Relaxed structures from a DFT study of N on O's site in amorphous In-Ga-Zn oxide (In:Ga:Zn = 3:1:1)

They can include metastable forms and reference structures, such as a clean host or a free molecule. Learned potentials proposed many of the starting structures, and made any amorphous part.

A periodic cell (Ga14In42NO97Zn14, charge +1), relaxed in r2SCAN:
168
Lattice="13.0071 0 0 0 13.0071 0 0 0 13.0071" pbc="T T T"
O 3.168 5.845 0.035
O 8.103 8.267 0.141
O 6.308 10.51 0.131
O 3.619 11.356 0.287
O 11.697 0.747 0.372
O 10.327 5.703 0.492
Ga 5.005 5.989 0.537
Ga 11.618 7.055 0.608
Zn 8.26 10.217 0.634
Zn 11.403 10.29 0.598
O 6.931 5.43 0.715
Ga 1.804 6.881 0.685
Ga 8.042 2.125 0.9
In 3.289 3.399 0.935
In 1.799 10.336 0.925
O 8.853 0.495 1
In 12.703 2.446 0.992
O 1.247 3.815 0.968
O 5.445 7.685 1.232
Ga 3.232 0.275 1.34
O 1.492 12.557 1.278
Ga 5.109 10.978 1.4
O 6.275 2.248 1.51
O 12.004 8.683 1.469
In 7.534 7.179 1.841
Zn 10.539 0.37 2.019
O 4.513 4.782 2.004
O 8.652 3.347 2.238
O 11.419 11.619 2.182
O 4.808 12.644 2.269
O 11.837 3.694 2.382
In 6.584 4.202 2.373
In 10.148 4.955 2.437
O 1.816 6.73 2.495
O 3.398 1.917 2.575
N 8.246 10.304 2.644
O 11.937 6.431 2.657
O 1.115 10.035 2.836
O 4.475 10.061 2.829
In 0.469 5.042 2.914
O 9.123 6.66 3.039
O 0.312 1.511 3.07
Ga 12.347 8.173 3.213
O 7.698 8.985 3.241
In 0.4 12.105 3.172
In 5.461 1.465 3.286
O 6.394 6.128 3.425
Zn 10.181 10.768 3.381
In 3.547 5.897 3.489
O 10.396 1.188 3.763
Ga 2.026 1.634 3.828
O 2.161 4.262 3.819
O 2.296 12.792 3.839
In 5.583 8.707 4.028
O 7.276 0.63 4.111
O 11 9.178 4.121
In 8.678 2.415 4.239
Zn 2.152 8.998 4.168
In 7.515 11.599 4.158
In 11.899 2.659 4.259
O 6.557 3.242 4.276
In 3.983 11.68 4.331
O 3.717 7.817 4.408
O 10.014 4.096 4.471
In 9.295 8.021 4.558
O 0.368 8.158 4.805
O 12.654 4.583 5.022
O 12.399 11.818 4.959
O 5.86 10.649 5.069
O 9.379 11.614 5.09
O 4.782 0.616 5.159
In 6.344 5.232 5.308
O 4.258 5.285 5.372
O 2.788 10.386 5.377
Zn 10.894 12.991 5.427
O 1.942 2.085 5.601
Ga 10.972 5.132 5.683
In 12.392 9.927 5.702
O 10.577 6.915 5.79
O 6.184 7.489 5.775
In 2.114 4.325 5.916
O 11.855 1.722 6.112
In 6.816 0.957 6.246
O 8.701 1.8 6.251
O 8.638 8.997 6.345
O 1.996 6.371 6.526
In 3.975 7.117 6.514
In 3.586 1.312 6.796
Ga 0.592 7.442 6.801
O 7.075 4.379 6.995
Zn 5.536 10.737 7.029
Zn 0.416 1.905 7.187
Ga 7.302 7.953 7.158
O 0.712 9.209 7.199
In 9.127 11.179 7.193
O 3.57 3.495 7.279
O 10.492 4.454 7.345
O 11.004 10.009 7.272
O 7.074 12.133 7.307
In 2.406 10.49 7.404
O 10.566 12.763 7.503
In 10.323 1.933 7.617
O 0.828 3.938 7.604
In 10.325 7.968 7.642
O 4.078 12.026 7.594
O 5.541 1.663 7.747
O 3.737 8.863 7.741
O 8.485 6.849 8.027
O 12.299 6.85 8.046
O 6.364 9.233 8.137
O 0.938 11.842 8.097
In 5.412 4 8.236
O 5.106 6.239 8.162
Zn 12.019 11.594 8.215
O 2.016 1.411 8.281
In 8.52 4.812 8.535
In 12.149 4.59 8.599
O 12.079 2.372 8.886
In 2.261 3.359 9.018
In 5.59 12.957 9.001
O 9.351 2.961 9.133
In 4.811 7.922 9.326
O 8.791 10.792 9.256
Ga 7.196 10.059 9.624
O 10.319 8.409 9.694
In 1.826 12.897 9.679
O 6.916 3.969 9.78
O 4.172 3.43 9.897
O 3.043 6.942 10.14
O 11.916 11.109 10.106
O 5.876 11.217 10.091
In 12.131 7.447 10.314
O 3.855 0.194 10.374
In 8.178 2.042 10.498
O 11.884 5.395 10.48
O 0.777 8.651 10.527
Zn 10.214 10.352 10.487
O 7.218 8.526 10.625
O 2.141 10.977 10.616
O 6.418 1.046 10.652
In 11.719 1.676 10.816
O 1.752 4.245 10.79
O 9.855 0.779 10.885
O 8.889 5.592 10.871
Ga 0.384 10.421 10.866
O 0.502 0.65 11.095
In 3.658 5.181 11.074
O 4.286 9.11 11.082
Ga 2.506 8.343 11.163
In 9.082 7.626 11.336
In 4.158 11.253 11.268
In 4.7 1.967 11.394
In 7.039 4.801 11.694
O 5.522 6.394 11.656
Zn 10.412 4.71 11.828
Zn 0.306 4.655 11.936
O 11.038 7.973 12.078
O 11.83 3.307 12.163
O 8.195 3.065 12.327
O 4.845 3.847 12.423
In 6.003 8.509 12.36
O 9.804 10.813 12.506
Zn 9.747 12.761 12.452
O 0.115 10.774 12.681
Zn 0.269 12.759 12.766
O 0.23 6.364 12.909
O 3.397 1.481 12.964
O 2.274 8.537 12.996

A periodic cell (Ga14In42NO97Zn14, charge +1), relaxed in HSE06:
168
Lattice="13.0071 0 0 0 13.0071 0 0 0 13.0071" pbc="T T T"
O 3.18 5.871 0.037
O 6.312 10.484 0.138
O 8.112 8.239 0.156
O 3.634 11.336 0.267
O 11.744 0.783 0.398
O 10.357 5.691 0.508
Ga 5.016 5.976 0.539
Ga 11.629 7.052 0.599
Zn 8.257 10.19 0.645
Zn 11.42 10.299 0.61
O 6.929 5.41 0.718
Ga 1.809 6.878 0.701
Ga 8.039 2.13 0.9
In 1.818 10.355 0.904
O 8.87 0.515 0.989
In 12.709 2.486 0.997
In 3.295 3.394 0.955
O 1.268 3.811 1.019
O 5.465 7.669 1.222
O 1.515 12.57 1.276
Ga 3.238 0.295 1.354
Ga 5.112 10.982 1.389
O 6.282 2.235 1.531
O 11.982 8.668 1.485
In 7.528 7.162 1.848
Zn 10.559 0.386 2.009
O 4.508 4.788 2.016
O 8.651 3.346 2.238
O 11.415 11.621 2.189
O 4.803 12.649 2.257
O 11.832 3.694 2.397
In 6.581 4.185 2.372
In 10.144 4.958 2.446
O 1.81 6.712 2.502
O 3.4 1.919 2.595
O 11.938 6.407 2.671
N 8.22 10.276 2.669
O 1.163 10.08 2.808
O 4.507 10.086 2.838
In 0.463 5.033 2.939
O 9.141 6.684 3.019
O 0.313 1.52 3.1
Ga 12.294 8.138 3.225
O 7.682 8.987 3.249
In 0.414 12.102 3.167
In 5.466 1.458 3.298
O 6.457 6.069 3.428
Zn 10.174 10.756 3.381
In 3.528 5.895 3.487
O 10.392 1.193 3.765
Ga 2.023 1.628 3.845
O 2.145 4.285 3.859
O 2.293 12.793 3.852
O 7.267 0.613 4.125
In 5.576 8.752 4.059
Zn 2.149 9.01 4.148
O 10.966 9.157 4.126
In 8.672 2.408 4.234
In 7.526 11.598 4.159
In 11.886 2.655 4.264
O 6.552 3.217 4.27
In 3.986 11.693 4.32
O 3.729 7.816 4.383
O 9.986 4.096 4.47
In 9.264 8.01 4.565
O 0.353 8.18 4.778
O 12.399 11.794 4.937
O 12.615 4.567 5.03
O 5.872 10.672 5.074
O 9.374 11.606 5.098
O 4.775 0.613 5.161
In 6.326 5.207 5.294
O 4.254 5.295 5.36
O 2.828 10.381 5.364
Zn 10.906 12.981 5.418
O 1.968 2.095 5.614
Ga 10.943 5.128 5.68
In 12.361 9.913 5.683
O 10.542 6.907 5.791
O 6.174 7.496 5.76
In 2.136 4.334 5.938
O 11.853 1.725 6.118
O 8.7 1.793 6.237
In 6.824 0.95 6.254
O 8.616 8.978 6.351
O 1.992 6.385 6.505
In 3.972 7.124 6.484
In 3.6 1.33 6.799
Ga 0.599 7.458 6.802
O 7.041 4.386 6.986
Zn 5.561 10.77 7.033
Zn 0.425 1.931 7.182
Ga 7.274 7.943 7.165
O 0.709 9.229 7.157
In 9.134 11.178 7.194
O 3.582 3.509 7.295
O 10.992 9.988 7.257
O 7.09 12.141 7.313
O 10.483 4.484 7.359
In 2.407 10.499 7.369
O 10.578 12.745 7.499
In 10.319 1.898 7.612
O 0.846 3.949 7.622
In 10.296 7.957 7.634
O 4.083 12.019 7.608
O 5.537 1.648 7.736
O 3.683 8.84 7.724
O 8.464 6.834 8.017
O 12.3 6.867 8.028
O 5.091 6.264 8.142
O 0.959 11.836 8.097
O 6.334 9.219 8.154
Zn 12.036 11.562 8.213
O 2.029 1.421 8.286
In 5.408 4.038 8.254
In 8.506 4.796 8.492
In 12.149 4.598 8.577
O 12.045 2.397 8.888
In 2.279 3.357 9.025
In 5.572 12.968 9.012
O 9.272 2.919 9.059
O 8.781 10.776 9.239
In 4.742 7.929 9.296
Ga 7.183 10.058 9.625
O 10.314 8.388 9.682
In 1.834 12.896 9.67
O 6.92 4.026 9.775
O 4.186 3.439 9.904
O 11.924 11.063 10.094
O 5.875 11.231 10.096
O 3.039 6.92 10.163
In 12.129 7.463 10.283
O 3.852 0.194 10.383
In 8.175 2.051 10.498
O 11.919 5.413 10.451
O 0.783 8.644 10.538
Zn 10.207 10.342 10.473
O 6.406 1.079 10.633
O 2.136 10.993 10.625
O 7.263 8.561 10.662
In 11.735 1.69 10.817
O 1.779 4.222 10.798
O 9.866 0.82 10.905
O 8.913 5.602 10.896
Ga 0.394 10.415 10.873
O 0.486 0.628 11.065
In 3.664 5.171 11.099
O 4.284 9.095 11.067
Ga 2.505 8.319 11.184
In 9.093 7.628 11.348
In 4.15 11.24 11.252
In 4.697 1.974 11.402
In 7.07 4.828 11.691
O 5.535 6.38 11.664
Zn 10.452 4.743 11.827
Zn 0.317 4.682 11.898
O 11.858 3.319 12.148
O 11.052 7.948 12.058
O 8.152 3.056 12.319
O 4.81 3.841 12.442
In 6.016 8.493 12.356
Zn 9.718 12.752 12.437
O 9.805 10.808 12.508
O 0.127 10.783 12.683
Zn 0.286 12.774 12.765
O 0.242 6.355 12.926
O 3.413 1.488 12.977
O 2.259 8.538 13.005

A periodic cell (Ga14In42NO97Zn14, net moment 1 μB), relaxed in r2SCAN:
168
Lattice="13.0071 0 0 0 13.0071 0 0 0 13.0071" pbc="T T T"
O 3.158 5.827 0.035
O 2.258 8.53 0.02
O 8.089 8.305 0.213
O 6.295 10.501 0.178
O 11.719 0.796 0.288
O 3.605 11.326 0.274
O 10.338 5.716 0.477
Ga 4.997 5.989 0.543
Ga 11.621 7.072 0.616
Zn 8.29 10.265 0.591
Zn 11.425 10.323 0.587
O 6.916 5.482 0.741
Ga 1.804 6.865 0.704
O 8.903 0.554 0.907
Ga 8.054 2.152 0.875
In 3.268 3.424 0.928
In 12.678 2.482 0.992
O 1.229 3.837 0.994
In 1.796 10.342 0.952
O 5.375 7.69 1.239
Ga 3.236 0.318 1.346
O 1.522 12.592 1.284
Ga 5.065 10.957 1.421
O 6.286 2.235 1.489
O 12.006 8.708 1.482
Zn 10.541 0.354 1.956
O 4.495 4.775 2.008
In 7.43 7.284 1.968
O 11.61 11.71 2.099
O 8.64 3.352 2.231
N 8.695 10.962 2.329
O 4.782 12.649 2.251
O 11.789 3.717 2.378
In 6.577 4.191 2.365
In 10.095 4.993 2.429
O 1.816 6.696 2.512
O 3.409 1.936 2.574
O 11.916 6.437 2.646
In 0.44 5.04 2.933
O 1.147 10.083 2.868
O 4.413 10.087 2.874
O 9.12 6.726 3.008
O 0.308 1.569 3.075
Ga 12.251 8.171 3.236
In 0.436 12.16 3.185
In 5.491 1.431 3.279
Zn 10.375 10.93 3.4
In 3.541 5.874 3.505
O 6.375 6.027 3.463
O 7.453 8.898 3.49
O 10.379 1.171 3.725
Ga 2.023 1.72 3.829
O 2.126 4.22 3.832
O 2.277 12.859 3.903
In 7.545 11.416 4.018
O 7.259 0.524 4.107
O 10.941 9.216 4.122
In 8.643 2.362 4.219
In 5.501 8.751 4.169
Zn 2.132 9.002 4.177
In 11.846 2.675 4.253
O 6.545 3.184 4.269
O 3.671 7.79 4.449
In 3.954 11.709 4.351
O 9.955 4.087 4.464
In 9.169 8.117 4.545
O 0.317 8.159 4.8
O 12.272 11.791 4.88
O 12.588 4.612 5.017
O 5.833 10.723 5.106
O 9.316 11.586 5.138
O 4.758 0.625 5.167
In 6.315 5.177 5.332
O 4.219 5.241 5.389
O 2.787 10.382 5.396
Zn 10.808 13.004 5.434
O 1.926 2.101 5.623
Ga 10.893 5.166 5.657
In 12.36 9.934 5.711
O 10.459 6.943 5.756
In 2.114 4.313 5.935
O 6.093 7.428 5.887
O 11.825 1.726 6.104
In 6.806 0.859 6.212
O 8.692 1.744 6.235
O 8.584 9.015 6.427
O 1.954 6.358 6.516
In 3.943 7.063 6.565
In 3.582 1.314 6.806
Ga 0.556 7.442 6.768
O 7.056 4.364 7.022
Zn 5.534 10.759 7.063
Zn 0.395 1.91 7.178
Ga 7.255 7.948 7.203
O 0.697 9.206 7.183
In 9.097 11.167 7.207
O 3.559 3.483 7.31
O 10.455 4.484 7.331
O 10.991 10.005 7.286
In 2.398 10.47 7.422
O 7.044 12.13 7.408
O 10.55 12.762 7.51
In 10.298 1.923 7.623
O 0.816 3.939 7.614
In 10.277 7.969 7.632
O 4.057 12.018 7.634
O 5.553 1.646 7.734
O 3.681 8.814 7.776
O 12.26 6.855 8.007
O 8.445 6.852 8.064
O 0.928 11.853 8.054
O 5.012 6.167 8.249
O 6.307 9.221 8.196
Zn 12.012 11.607 8.203
O 1.998 1.412 8.276
In 5.407 3.952 8.266
In 8.499 4.827 8.548
In 12.118 4.597 8.57
O 12.057 2.378 8.885
In 2.239 3.347 9.037
In 5.603 12.964 9.026
O 9.332 2.983 9.115
O 8.783 10.78 9.262
In 4.769 7.897 9.358
O 10.304 8.394 9.694
Ga 7.189 10.057 9.652
In 1.838 12.884 9.65
O 6.909 3.976 9.812
O 4.157 3.396 9.917
O 11.934 11.109 10.082
O 5.889 11.23 10.141
O 2.994 6.929 10.176
In 12.115 7.46 10.296
O 3.857 0.195 10.388
In 8.177 2.076 10.502
O 11.886 5.409 10.456
O 0.765 8.651 10.539
Zn 10.234 10.332 10.455
O 2.154 10.953 10.548
O 6.428 1.06 10.676
O 7.246 8.547 10.68
O 9.855 0.805 10.837
In 11.738 1.674 10.834
O 1.757 4.224 10.818
O 8.885 5.624 10.884
Ga 0.395 10.429 10.854
O 0.524 0.636 11.071
In 3.666 5.173 11.069
O 4.273 9.096 11.102
Ga 2.486 8.336 11.197
In 4.147 11.242 11.267
In 4.708 1.968 11.416
In 9.086 7.648 11.406
O 5.51 6.412 11.648
In 7.042 4.841 11.719
Zn 10.4 4.717 11.823
Zn 0.291 4.687 11.913
O 11.828 3.337 12.145
O 11.053 7.993 12.082
O 8.223 3.118 12.32
O 4.858 3.862 12.43
In 6.002 8.517 12.392
O 9.868 10.815 12.414
Zn 9.744 12.745 12.377
O 0.156 10.791 12.665
Zn 0.298 12.779 12.773
O 0.229 6.374 12.914
O 3.379 1.509 12.959

A periodic cell (Ga14In42NO97Zn14, net moment 1 μB), relaxed in HSE06:
168
Lattice="13.0071 0 0 0 13.0071 0 0 0 13.0071" pbc="T T T"
O 3.171 5.849 0.044
O 2.242 8.528 0.025
O 8.095 8.279 0.218
O 6.295 10.478 0.178
O 11.765 0.839 0.323
O 3.617 11.303 0.255
O 10.366 5.702 0.493
Ga 5.008 5.977 0.55
Ga 11.629 7.068 0.608
Zn 8.283 10.246 0.589
Zn 11.434 10.333 0.593
O 6.914 5.458 0.745
Ga 1.806 6.86 0.717
O 8.918 0.57 0.905
Ga 8.048 2.153 0.88
In 1.811 10.356 0.929
In 12.692 2.528 0.995
In 3.279 3.417 0.952
O 1.256 3.837 1.044
O 5.4 7.676 1.23
O 1.54 12.596 1.28
Ga 3.239 0.335 1.363
Ga 5.068 10.962 1.408
O 6.29 2.225 1.517
O 11.976 8.698 1.489
Zn 10.566 0.384 1.95
O 4.494 4.782 2.026
In 7.438 7.263 1.969
O 11.604 11.716 2.104
O 8.64 3.348 2.233
O 4.78 12.655 2.24
N 8.669 10.947 2.346
O 11.792 3.719 2.395
In 6.577 4.177 2.369
In 10.095 4.989 2.436
O 1.809 6.689 2.518
O 3.405 1.933 2.599
O 11.921 6.424 2.654
O 1.182 10.109 2.837
O 4.448 10.108 2.877
In 0.433 5.042 2.964
O 9.139 6.73 2.994
O 0.307 1.572 3.106
Ga 12.212 8.15 3.237
In 0.44 12.146 3.174
In 5.492 1.425 3.295
Zn 10.372 10.923 3.398
In 3.518 5.874 3.505
O 6.435 5.986 3.467
O 7.445 8.86 3.491
O 10.377 1.179 3.732
Ga 2.017 1.692 3.849
O 2.112 4.257 3.873
O 2.271 12.842 3.907
In 7.553 11.433 4.035
O 7.249 0.519 4.127
O 10.912 9.199 4.122
In 8.641 2.361 4.221
In 5.505 8.768 4.171
Zn 2.13 9.01 4.162
In 11.838 2.673 4.26
O 6.544 3.166 4.269
In 3.962 11.711 4.338
O 3.686 7.792 4.424
O 9.937 4.083 4.465
In 9.146 8.102 4.545
O 0.303 8.178 4.776
O 12.275 11.767 4.863
O 12.551 4.601 5.026
O 5.852 10.73 5.099
O 9.315 11.58 5.149
O 4.749 0.617 5.168
In 6.299 5.163 5.321
O 4.218 5.253 5.38
O 2.826 10.375 5.384
Zn 10.824 12.995 5.429
O 1.954 2.108 5.634
Ga 10.867 5.163 5.656
In 12.328 9.915 5.692
O 10.428 6.937 5.757
O 6.083 7.434 5.88
In 2.14 4.322 5.956
O 11.825 1.728 6.112
In 6.813 0.863 6.225
O 8.693 1.738 6.226
O 8.569 9 6.433
O 1.955 6.372 6.499
In 3.944 7.075 6.537
In 3.595 1.327 6.81
Ga 0.566 7.458 6.77
O 7.022 4.371 7.014
O 0.696 9.227 7.142
Zn 5.553 10.783 7.057
Zn 0.405 1.936 7.174
Ga 7.235 7.94 7.209
In 9.104 11.16 7.208
O 3.572 3.493 7.323
O 10.447 4.521 7.347
O 10.982 9.984 7.273
In 2.399 10.481 7.389
O 7.052 12.14 7.411
O 10.561 12.742 7.507
In 10.297 1.884 7.623
O 0.833 3.949 7.629
In 10.252 7.958 7.625
O 4.062 12.01 7.641
O 5.546 1.634 7.726
O 3.636 8.8 7.761
O 12.263 6.873 7.991
O 8.427 6.837 8.057
O 0.949 11.849 8.06
O 4.997 6.191 8.231
O 6.284 9.209 8.207
Zn 12.029 11.573 8.201
O 2.011 1.422 8.284
In 5.402 3.991 8.284
In 12.122 4.608 8.546
In 8.487 4.809 8.505
O 12.026 2.406 8.888
O 9.255 2.938 9.042
In 2.259 3.348 9.041
In 5.588 12.97 9.03
O 8.769 10.769 9.249
In 4.708 7.905 9.33
In 1.842 12.887 9.647
O 10.297 8.379 9.682
Ga 7.172 10.057 9.651
O 6.915 4.024 9.808
O 4.169 3.409 9.924
O 11.939 11.062 10.071
O 5.883 11.241 10.142
O 2.994 6.909 10.199
In 12.111 7.478 10.268
O 3.853 0.194 10.393
O 11.918 5.429 10.425
Zn 10.223 10.326 10.444
In 8.168 2.086 10.499
O 0.77 8.644 10.547
O 2.148 10.973 10.561
O 6.413 1.088 10.653
O 7.276 8.577 10.708
In 11.75 1.694 10.834
O 1.78 4.208 10.818
O 9.865 0.849 10.859
O 8.903 5.631 10.911
Ga 0.403 10.423 10.861
O 0.501 0.618 11.047
In 3.67 5.165 11.098
O 4.269 9.082 11.089
Ga 2.484 8.312 11.215
In 4.138 11.23 11.251
In 4.7 1.972 11.419
In 9.09 7.649 11.409
In 7.068 4.86 11.718
O 5.522 6.393 11.662
Zn 10.441 4.755 11.819
Zn 0.302 4.717 11.871
O 11.856 3.352 12.13
O 11.058 7.964 12.062
O 8.169 3.1 12.314
O 4.823 3.85 12.449
In 6.011 8.5 12.388
O 9.863 10.818 12.412
Zn 9.711 12.745 12.366
O 0.162 10.799 12.667
Zn 0.308 12.793 12.774
O 0.239 6.367 12.926
O 3.396 1.513 12.975

A periodic cell (Ga14In42NO97Zn14, charge -1), relaxed in r2SCAN:
168
Lattice="13.0071 0 0 0 13.0071 0 0 0 13.0071" pbc="T T T"
O 3.124 5.816 0.018
O 2.272 8.528 0.018
O 8.124 8.358 0.261
O 6.366 10.52 0.258
O 3.642 11.303 0.258
O 10.316 5.742 0.483
Ga 4.974 6.006 0.506
Ga 11.619 7.078 0.624
Zn 11.505 10.37 0.616
O 9.003 0.78 0.743
O 6.886 5.51 0.722
Ga 1.789 6.877 0.695
Zn 8.388 10.34 0.735
Ga 8.056 2.279 0.851
In 3.219 3.441 0.909
In 12.539 2.366 0.989
O 1.149 3.745 0.973
In 1.845 10.345 0.972
O 5.353 7.705 1.216
Ga 3.252 0.353 1.348
O 1.561 12.608 1.253
Ga 5.086 10.976 1.436
O 6.283 2.267 1.473
O 12.035 8.699 1.513
O 4.456 4.793 1.982
In 7.406 7.307 1.976
O 11.617 11.773 2.056
O 4.78 12.669 2.248
O 8.589 3.428 2.26
Zn 9.844 12.98 2.26
O 11.729 3.672 2.356
In 6.527 4.226 2.357
In 10.075 5.007 2.436
N 8.841 11.252 2.356
O 1.785 6.677 2.5
O 3.402 1.948 2.566
O 11.904 6.398 2.658
In 0.423 4.97 2.863
O 1.168 10.111 2.874
O 4.4 10.107 2.879
O 9.079 6.718 3.035
O 0.272 1.555 3.058
In 0.386 12.194 3.135
In 5.509 1.435 3.271
Ga 12.27 8.119 3.258
Zn 10.46 10.821 3.388
In 3.521 5.887 3.495
O 6.313 6.058 3.456
O 7.423 8.898 3.516
O 10.27 1.155 3.778
Ga 1.999 1.72 3.802
O 2.118 4.215 3.8
O 2.241 12.859 3.892
In 7.592 11.341 3.993
O 7.251 0.525 4.123
In 11.783 2.634 4.234
In 5.476 8.771 4.2
Zn 2.131 9.022 4.182
O 10.964 9.149 4.166
In 8.591 2.407 4.274
O 6.504 3.21 4.26
In 3.937 11.724 4.349
O 9.948 4.086 4.477
O 3.654 7.794 4.455
In 9.157 8.107 4.565
O 0.34 8.147 4.811
O 12.213 11.754 4.835
O 12.588 4.568 4.991
O 5.837 10.738 5.119
O 4.737 0.621 5.156
O 9.276 11.577 5.229
In 6.288 5.199 5.326
O 4.193 5.246 5.378
O 2.814 10.375 5.411
Zn 10.757 12.974 5.441
O 1.907 2.119 5.59
Ga 10.912 5.147 5.665
In 12.381 9.934 5.73
O 10.457 6.92 5.77
In 2.066 4.314 5.909
O 6.079 7.431 5.909
O 11.802 1.706 6.096
In 6.81 0.798 6.214
O 8.654 1.765 6.289
O 8.588 8.993 6.446
O 1.944 6.342 6.529
In 3.93 7.046 6.583
In 3.588 1.37 6.765
Ga 0.547 7.426 6.776
O 7.045 4.374 6.997
Zn 5.532 10.745 7.078
Zn 0.376 1.908 7.156
Ga 7.254 7.939 7.22
O 0.714 9.185 7.192
O 3.542 3.508 7.296
O 10.463 4.469 7.335
O 11.008 9.987 7.301
In 9.107 11.151 7.254
In 2.423 10.431 7.437
O 7.029 12.119 7.466
O 10.559 12.755 7.534
O 0.796 3.933 7.608
O 5.542 1.639 7.712
In 10.291 1.902 7.651
In 10.282 7.957 7.651
O 4.057 11.974 7.69
O 3.704 8.784 7.798
O 12.257 6.841 8.014
O 0.935 11.835 7.984
O 8.444 6.841 8.074
O 2.009 1.409 8.21
O 6.322 9.214 8.226
Zn 12.023 11.609 8.209
In 5.403 3.942 8.256
O 5.006 6.149 8.256
In 8.489 4.815 8.532
In 12.106 4.575 8.599
O 12.066 2.365 8.883
In 2.215 3.324 9.031
In 5.627 12.972 9.037
O 9.324 2.992 9.126
O 8.808 10.764 9.292
In 4.806 7.867 9.392
In 1.927 12.84 9.539
O 10.319 8.402 9.712
Ga 7.206 10.06 9.678
O 6.892 4.015 9.787
O 4.134 3.382 9.902
O 11.971 11.112 10.082
O 2.997 6.936 10.168
O 5.933 11.249 10.187
In 12.119 7.446 10.308
O 3.891 0.194 10.386
O 11.877 5.402 10.472
O 0.777 8.629 10.541
Zn 10.26 10.362 10.511
O 2.199 10.899 10.461
In 8.257 2.036 10.556
O 6.45 1.108 10.661
O 7.265 8.55 10.707
O 9.914 0.766 10.776
In 11.82 1.628 10.841
O 1.723 4.233 10.797
Ga 0.431 10.414 10.834
O 0.683 0.658 10.949
O 8.887 5.672 10.888
In 3.639 5.167 11.046
O 4.304 9.095 11.114
Ga 2.508 8.346 11.193
In 4.159 11.238 11.25
In 4.727 1.987 11.412
In 9.111 7.679 11.45
O 5.488 6.442 11.615
In 7.034 4.9 11.673
Zn 10.36 4.705 11.836
Zn 0.273 4.636 11.96
O 11.782 3.333 12.15
O 11.084 8.011 12.097
O 8.243 3.224 12.285
O 4.833 3.889 12.415
In 6.045 8.573 12.423
O 9.952 10.846 12.441
Zn 10.016 12.807 12.439
O 0.244 10.785 12.644
Zn 0.489 12.78 12.642
O 3.398 1.526 12.948
O 0.216 6.349 12.934
O 11.842 0.725 12.961
